Relaxed structures: amorphous Fe70Co20B10

A learned potential made each cell by melting and quenching, and DFT then relaxed it at 0 K.

A cell of the glass, with its volume free (10 B, 20 Co and 70 Fe atoms), relaxed in r2SCAN:
100
Lattice="10.3745 0 0 0 10.3745 0 0 0 10.3745" pbc="T T T"
Co 5.748 5.864 0.05
Fe 1.557 3.602 0.112
Fe 0.804 5.889 0.312
Fe 0.636 1.086 0.393
B 4.308 1.103 0.477
Co 8.279 1.297 0.478
Fe 3.38 5.749 0.751
Fe 0.872 8.779 0.776
Co 5.838 2.163 0.966
Fe 3.184 8.124 1.165
Fe 2.724 0.174 1.403
Co 3.3 2.702 1.435
Fe 9.381 7.337 1.524
Fe 5.085 9.701 1.506
Fe 7.706 3.352 1.831
Fe 7.343 5.776 1.799
Fe 7.493 8.89 1.81
Fe 9.783 4.817 1.896
Fe 5.053 4.288 1.972
Fe 5.399 7.233 1.993
Co 9.642 0.028 2.197
Fe 9.869 2.391 2.2
Fe 1.438 6.885 2.365
Fe 7.096 0.912 2.492
Co 1.823 4.497 2.474
Fe 4.563 1.341 2.942
Fe 1.733 1.812 2.931
Fe 1.451 9.519 3.082
Fe 3.604 5.997 3.322
Fe 3.618 8.671 3.514
Co 7.799 7.202 3.59
Co 6.005 9.171 3.718
Fe 6.132 3.118 3.948
Co 10.261 5.947 3.935
Co 10.059 8.378 3.895
Co 3.42 3.3 3.99
Fe 8.302 4.578 3.972
Co 5.85 5.473 3.967
B 5.109 7.373 4.106
Fe 8.262 9.931 4.135
Fe 8.447 2.121 4.223
Fe 0.383 3.55 4.246
Fe 0.14 0.807 4.487
Fe 3.043 0.486 4.612
Co 1.855 7.321 4.561
Co 6.23 0.855 4.864
Co 2.111 4.965 5.099
B 8.586 6.385 5.294
Fe 1.954 2.352 5.719
Fe 3.835 6.93 5.723
B 6.727 9.459 5.737
B 9.966 9.502 5.666
Fe 6.343 7.216 5.761
Fe 8.368 8.314 5.795
Fe 4.619 9.232 5.775
Fe 4.533 2.11 5.949
Fe 4.526 4.583 5.858
Fe 1.792 9.179 5.877
Fe 7.147 4.943 6.019
Fe 9.862 5.019 6.151
Fe 0.115 7.305 6.174
Fe 7.034 2.594 6.298
Fe 9.643 2.655 6.408
Fe 8.278 0.42 6.484
B 1.135 3.971 6.683
Co 0.536 0.606 6.773
Fe 1.938 6.114 7.208
Fe 5.8 0.318 7.355
Fe 3.041 0.731 7.355
B 5.093 7.52 7.4
Fe 8.577 6.618 7.548
Fe 2.982 3.634 7.726
Fe 3.338 8.52 7.703
Co 5.644 3.839 7.832
B 1.225 8.111 7.757
Fe 6.876 8.631 7.777
Co 9.593 9.158 7.758
Fe 8.286 4.095 8.024
Fe 6.429 6.022 8.163
Co 1.008 2.44 8.267
Fe 4.077 5.919 8.377
Fe 0.344 4.826 8.489
B 7.908 10.248 8.526
Fe 9.583 1.115 8.711
Fe 7.355 1.911 8.651
Fe 4.882 1.879 8.85
Fe 1.299 9.87 8.926
Fe 10.153 7.482 9.236
B 2.375 5.172 9.295
Fe 2.283 7.344 9.434
Fe 3.827 9.94 9.538
Co 2.684 1.651 9.646
Fe 4.995 7.899 9.63
Fe 4.145 3.856 9.914
Fe 6.759 3.845 9.99
Fe 8.617 5.597 10.008
Fe 7.486 7.686 10.042
Fe 6.395 10.264 10.007
Fe 9.463 3.286 10.098
Fe 9.132 9.543 10.241

A cell of the glass, with its volume free (10 B, 20 Co and 70 Fe atoms), relaxed in r2SCAN:
100
Lattice="10.3662 0 0 0 10.3662 0 0 0 10.3662" pbc="T T T"
Fe 4.026 2.059 0.033
Fe 0.814 6.821 0.036
B 8.115 8.794 0.17
Co 7.598 4.428 0.294
B 1.96 5.161 0.328
Fe 6.889 1.798 0.369
Fe 4.918 7.365 0.58
B 5.819 5.445 0.692
Fe 2.052 8.745 0.738
Co 6.349 9.548 0.904
Fe 7.255 6.969 0.993
Fe 8.638 0.285 1.251
Fe 9.398 2.973 1.343
Fe 9.714 8.174 1.285
Fe 5.451 3.546 1.354
Co 9.265 5.702 1.453
Fe 2.813 6.624 1.503
Co 0.529 0.057 1.632
Fe 2.993 0.434 1.749
Fe 1.469 2.203 1.803
Fe 3.157 4.154 1.784
B 7.936 8.716 2.022
Fe 5.362 1.057 2.078
Fe 0.864 4.679 2.077
B 3.621 2.263 2.349
Fe 4.325 8.976 2.328
Fe 4.798 5.909 2.616
Co 7.324 2.467 2.689
Fe 0.774 7.041 2.699
Fe 7.005 5.082 2.756
Co 6.266 7.861 2.934
Co 2.058 9.194 3.206
Fe 8.621 6.996 3.341
Fe 7.196 10.127 3.257
Fe 9.436 1.355 3.376
B 0.455 3.058 3.414
Co 9.691 9.226 3.453
Co 4.883 3.267 3.588
Fe 8.961 3.941 3.607
Fe 2.534 5.735 3.85
Co 1.422 0.981 3.86
Fe 2.481 3.245 4.036
Fe 3.856 0.811 4.128
Fe 3.914 7.638 4.392
Fe 6.16 1.446 4.628
Fe 0.403 5.095 4.588
B 8.125 2.342 4.797
Fe 6.261 6.547 4.829
Co 1.464 7.813 4.79
Co 5.537 9.293 4.841
Co 6.737 3.836 4.853
Co 7.726 8.366 5.111
Fe 8.274 0.341 5.327
Fe 4.334 5.221 5.251
Fe 0.058 2.414 5.426
Fe 8.39 5.61 5.376
Fe 0.289 10.05 5.439
Co 9.888 7.343 5.725
Fe 2.331 1.596 6.086
Fe 4.511 2.951 6.072
Fe 2.925 9.398 6.109
Fe 2.202 4.193 6.278
Co 4.844 0.484 6.457
Fe 8.65 3.505 6.504
Fe 2.398 6.717 6.559
Fe 5.079 7.6 6.737
Fe 6.324 4.944 6.813
B 1.018 8.562 6.753
Fe 6.791 2.021 6.96
Fe 0.005 5.117 6.974
Co 6.887 9.679 7.056
Fe 7.656 7.126 7.177
Fe 9.12 1.189 7.348
Fe 9.188 9.014 7.303
Fe 0.946 0.288 7.689
Fe 4.154 5.271 7.693
B 4.86 2.037 7.927
Fe 0.632 2.883 7.924
B 4.604 9.32 8.039
Fe 0.268 7.152 8.107
Fe 3.315 0.653 8.171
Fe 3.143 3.09 8.249
Fe 8.242 5.012 8.26
Fe 2.201 8.752 8.548
Fe 1.91 5.29 8.602
Co 3.967 7.367 8.849
Fe 5.761 0.601 8.94
Fe 8.221 2.744 9.007
Fe 5.776 3.541 8.998
Co 6.15 6.025 9.094
Fe 6.389 8.402 9.078
Fe 8.04 0.019 9.186
Fe 8.716 7.051 9.5
Fe 10.235 9.334 9.606
Fe 10.137 4.647 9.769
Fe 10.068 1.56 9.868
Fe 1.859 0.651 9.982
Co 3.969 4.931 10.083
Fe 1.727 3.241 10.164
Fe 4.142 9.696 10.155

A cell of the glass, with its volume free (10 B, 20 Co and 70 Fe atoms), relaxed in r2SCAN:
100
Lattice="10.369 0 0 0 10.369 0 0 0 10.369" pbc="T T T"
Co 9.627 5.063 0.118
Co 9.765 7.837 0.064
Co 7.446 6.529 0.389
Co 4.747 8.846 0.461
Fe 9.98 2.533 0.641
Fe 2.069 2.108 0.69
Fe 7.81 3.639 0.661
Fe 0.347 0.125 0.804
Fe 2.242 8.807 0.874
Fe 4.773 6.544 1.097
Fe 3.794 0.461 1.302
B 0.266 6.318 1.305
Fe 5.977 2.333 1.445
Fe 2.306 6.468 1.352
Fe 8.506 9.447 1.446
Fe 1.256 4.197 1.734
Fe 3.944 4.382 1.694
B 4.004 2.366 1.884
Fe 6.247 10.297 1.962
Co 8.331 1.48 2.248
Fe 6.639 5.038 2.168
Fe 8.803 6.442 2.344
Fe 6.607 7.817 2.31
Fe 0.214 8.251 2.329
Co 9.214 3.938 2.711
Fe 4.067 8.566 2.669
Fe 0.339 1.991 2.776
Fe 1.938 10.336 2.773
B 7.288 3.157 2.905
B 3.496 6.539 2.915
B 8.559 8.306 3.14
Fe 0.559 5.859 3.296
Co 9.721 10.232 3.313
Fe 2.637 2.491 3.368
Co 5.028 3.319 3.541
Fe 4.559 0.752 3.586
Fe 5.185 5.988 3.626
Fe 1.983 7.701 3.795
Fe 2.723 4.915 3.964
Fe 6.64 1.618 4.139
Fe 7.414 9.695 4.088
B 0.881 9.379 4.302
Fe 7.409 6.975 4.463
Fe 0.757 3.656 4.614
Fe 6.963 4.338 4.671
Fe 9.735 7.812 4.741
Fe 5.334 8.343 4.684
Fe 8.904 2.235 4.773
Fe 9.166 5.14 4.781
Fe 1.158 1.119 4.902
Fe 3.094 9.754 4.881
Fe 3.453 6.856 5.42
B 5.655 6.109 5.549
Fe 4.533 4.337 5.559
Fe 0.925 6.141 5.692
Fe 9.692 10.137 5.673
B 7.62 0.636 5.815
Co 3.468 2.12 5.771
Fe 5.508 10.355 5.921
Fe 1.353 8.718 6.172
Fe 7.806 8.905 6.396
Fe 6.461 2.352 6.459
Co 8.479 3.711 6.736
Fe 8.372 6.35 6.656
Fe 2.335 4.423 6.793
Fe 0.567 2.667 6.892
Fe 5.943 7.577 6.874
Fe 2.075 0.475 7.092
Fe 6.37 4.871 7.124
Fe 3.604 8.781 7.118
Fe 8.975 1.252 7.349
Fe 4.26 5.986 7.529
B 0.159 9.991 7.519
Co 2.074 6.796 7.609
Fe 10.107 7.779 7.57
Co 10.248 5.071 7.716
Fe 4.603 1.144 7.817
Co 4.553 3.568 7.838
Co 7.02 0.214 7.983
Fe 2.614 2.449 8.374
Co 7.788 7.719 8.507
Co 5.335 9.132 8.505
Co 6.698 2.714 8.843
Fe 9.139 3.07 8.888
Fe 7.814 5.099 8.868
B 9.315 6.459 8.935
Fe 1.322 9.009 8.926
Fe 0.542 1.206 8.999
Fe 9.136 9.72 9.063
Co 5.631 6.834 9.225
Co 3.13 0.092 9.417
Fe 1.057 3.825 9.372
Fe 3.37 7.616 9.389
Fe 3.25 4.955 9.663
Fe 1.084 6.395 9.663
Fe 5.668 0.666 9.989
Fe 4.255 2.577 10.089
Fe 5.694 4.587 10.069
Fe 6.96 8.927 10.245
Co 8.067 1.087 10.272

A cell of the glass, with its volume free (10 B, 20 Co and 70 Fe atoms), relaxed in r2SCAN:
100
Lattice="10.3681 0 0 0 10.3681 0 0 0 10.3681" pbc="T T T"
Fe 6.74 1.051 0.238
Co 2.57 3.319 0.399
Fe 8.35 4.652 0.419
Fe 0.057 6.594 0.484
Fe 9.172 0.361 0.842
Fe 7.278 9.07 0.874
Fe 5.773 3.732 0.976
Fe 2.964 9.534 1.007
Co 4.118 1.568 1.067
Fe 0.021 2.866 1.143
Fe 1.453 0.986 1.205
Fe 3.968 5.439 1.295
Co 8.314 7.039 1.348
Fe 4.935 7.871 1.262
Co 0.458 9.024 1.252
Fe 7.988 2.491 1.679
Fe 1.299 4.873 1.812
Fe 2.43 7.272 1.779
B 9.522 5.491 2.011
Fe 5.291 10.173 2.01
Fe 6.466 5.901 2.182
Fe 3.527 3.223 2.587
Fe 7.522 0.27 2.828
B 5.034 4.578 2.815
Fe 0.334 7.001 2.838
Fe 9.042 8.874 2.81
Fe 10.047 1.154 3.005
Fe 5.702 2.032 2.973
Fe 3.14 0.788 3.123
Fe 9.346 3.864 3.18
Fe 6.433 8.206 3.172
Fe 3.816 8.82 3.318
Fe 1.353 2.934 3.411
Fe 6.995 4.023 3.538
Co 4.546 6.609 3.467
Fe 1.267 9.475 3.476
Fe 2.718 5.215 3.735
Fe 8.387 6.283 3.776
Co 8.06 1.965 4.3
Fe 5.547 10.361 4.528
Fe 0.311 5.261 4.6
Co 4.9 4.034 4.69
Fe 2.28 7.515 4.652
Co 9.919 7.901 4.786
Co 9.259 0.006 4.96
Co 3.895 1.91 4.993
Co 7.7 8.586 4.98
Co 1.355 1.141 5.091
Co 6.449 6.069 5.158
Fe 10.078 2.78 5.328
Fe 4.95 8.116 5.433
Fe 3.21 9.929 5.473
Fe 6.234 2.17 5.614
B 1.999 5.615 5.721
Fe 2.422 3.562 5.777
Fe 7.884 4.043 5.815
Fe 4.008 5.909 5.784
Fe 0.81 9.393 6.026
Fe 8.872 6.23 6.32
Fe 0.763 7.017 6.512
B 2.599 1.611 6.603
Fe 6.918 10.23 6.657
Fe 6.9 7.645 6.894
Co 8.994 1.295 6.957
Fe 0.5 4.531 6.952
Fe 4.898 3.847 7.084
B 7.077 5.522 7.191
Fe 2.819 7.934 7.243
Fe 9.06 8.696 7.187
Fe 4.557 1.257 7.263
Fe 0.731 2.083 7.608
Fe 4.786 9.23 7.601
Fe 2.133 10.281 7.662
Fe 2.668 5.531 7.753
Fe 5.177 6.408 7.841
Fe 7.015 2.15 7.979
Fe 8.783 4.209 8.048
B 0.631 8.602 7.989
Fe 2.723 3.147 8.349
Fe 0.025 6.436 8.542
B 6.064 0.37 8.582
Fe 8.159 0.002 8.875
Fe 6.529 4.428 8.857
Fe 8.027 6.547 8.938
Fe 6.591 8.528 9.046
B 3.259 9.291 9.095
Fe 0.344 0.106 9.274
Fe 5.009 2.343 9.386
Co 0.473 4.163 9.43
Co 4.268 4.734 9.427
Fe 9.173 2.23 9.495
Co 2.76 0.993 9.565
Co 3.892 7.407 9.607
Co 9.344 8.466 9.649
B 1.061 2.207 9.725
Fe 1.605 8.189 9.683
B 7.254 2.953 10.023
Co 4.844 10.033 10.014
Fe 2.162 5.748 10.052
Fe 6.052 6.26 10.259
